Relaxed structures: AgSbO3/NaSbO3 on SrTiO3(001)

Each layer is strained to the substrate's lattice, and an alloy is one ordered cell. In a superlattice, the layers' middles were held while the interfaces relaxed.

Bulk AgSbO3, strained in its (001) plane, started from a⁻a⁻c⁺ tilts (AgSbO3), relaxed in r2SCAN:
{"group": "Pnma", "cell": {"a": 5.524, "b": 7.76, "c": 5.524}, "sites": [["Ag", "4c", 0.0089, 0.75, 0.4952], ["O", "4c", 0.0058, 0.25, 0.0896], ["O", "8d", 0.2341, 0.0477, 0.7336], ["Sb", "4a", 0, 0, 0]]}

A superlattice of the two layers (11 Ag, 13 Na, 72 O and 24 Sb atoms), relaxed in r2SCAN:
120
Lattice="5.524 0 0 0 5.524 0 0 0.0894 46.2756" pbc="T T T"
Sb 0.007 0.003 0.008
Sb 2.755 2.765 0.008
O 3.906 1.139 0.289
O 4.379 3.901 0.289
Ag 5.519 2.757 1.946
Ag 2.767 5.519 1.945
O 0.441 0.007 1.953
O 2.321 2.77 1.953
O 4.354 1.603 3.595
O 3.932 4.365 3.595
Sb 0.001 0.011 3.904
Sb 2.761 2.773 3.904
O 1.592 1.183 4.211
O 1.17 3.945 4.211
Ag 2.764 0.022 5.854
O 5.092 0.022 5.854
O 3.194 2.784 5.854
Ag 5.522 2.784 5.854
O 1.168 1.626 7.501
O 1.594 4.388 7.501
Sb 0 0.032 7.806
Sb 2.762 2.794 7.806
O 3.93 1.201 8.111
O 4.356 3.963 8.111
O 0.431 0.041 9.757
Ag 2.76 0.041 9.757
Ag 0.002 2.803 9.757
O 2.331 2.803 9.757
O 4.356 1.642 11.404
O 3.93 4.404 11.404
Sb 0 0.049 11.709
Sb 2.762 2.811 11.709
O 1.594 1.218 12.013
O 1.168 3.98 12.013
Ag 2.764 0.057 13.66
O 5.093 0.057 13.66
O 3.193 2.819 13.66
Ag 5.522 2.819 13.66
O 1.169 1.659 15.309
O 1.59 4.419 15.298
Sb 0 0.067 15.612
Sb 2.761 2.83 15.609
O 3.932 1.24 15.922
O 4.352 4 15.916
O 0.438 0.057 17.562
Ag 2.766 0.076 17.567
Ag 5.522 2.845 17.567
O 2.321 2.853 17.56
O 4.348 1.669 19.187
O 3.926 4.45 19.236
Sb 0.009 0.09 19.513
Sb 2.762 2.844 19.504
O 1.591 1.265 19.827
O 1.221 4.064 19.865
Na 2.758 0.075 21.434
O 5.062 0.088 21.442
O 3.216 2.842 21.44
Ag 0.01 2.857 21.451
O 1.197 1.661 23.047
O 1.619 4.459 23.074
Sb 0.006 0.075 23.366
Sb 2.771 2.847 23.375
O 3.946 1.275 23.706
O 4.339 4.051 23.738
O 0.483 0.21 25.281
Na 5.484 2.66 25.287
O 2.279 2.954 25.283
Na 2.803 5.431 25.278
O 3.927 1.262 26.849
O 4.36 4.023 26.849
Sb 0 0.087 27.19
Sb 2.763 2.849 27.192
O 1.167 1.673 27.535
O 1.596 4.435 27.531
Na 2.718 0.274 29.098
O 3.253 2.733 29.1
Na 0.044 3.037 29.099
O 5.035 5.494 29.099
O 1.167 1.674 30.663
O 1.595 4.436 30.663
Sb 0 0.089 31.008
Sb 2.762 2.851 31.008
O 3.929 1.266 31.353
O 4.357 4.028 31.353
O 0.491 0.207 32.916
Na 5.479 2.664 32.916
O 2.271 2.969 32.916
Na 2.807 5.426 32.916
O 3.929 1.266 34.48
O 4.357 4.028 34.48
Sb 0 0.089 34.825
Sb 2.762 2.851 34.825
O 1.167 1.674 35.17
O 1.595 4.436 35.17
Na 2.717 0.277 36.733
O 3.253 2.734 36.733
Na 0.045 3.039 36.733
O 5.033 5.496 36.733
O 1.166 1.676 38.298
O 1.596 4.438 38.297
Sb 0 0.09 38.641
Sb 2.762 2.852 38.641
O 3.928 1.266 38.987
O 4.358 4.028 38.987
O 0.488 0.208 40.55
O 2.273 2.97 40.55
Na 5.481 2.666 40.551
Na 2.805 5.428 40.551
O 3.926 1.264 42.121
O 4.36 4.026 42.121
Sb 0.002 0.091 42.459
Sb 2.76 2.853 42.459
O 1.163 1.68 42.798
O 1.599 4.442 42.799
Na 2.727 0.274 44.364
O 3.238 2.738 44.37
Na 0.034 3.036 44.364
O 5.048 5.5 44.37
O 1.183 1.654 45.921
O 1.579 4.416 45.92
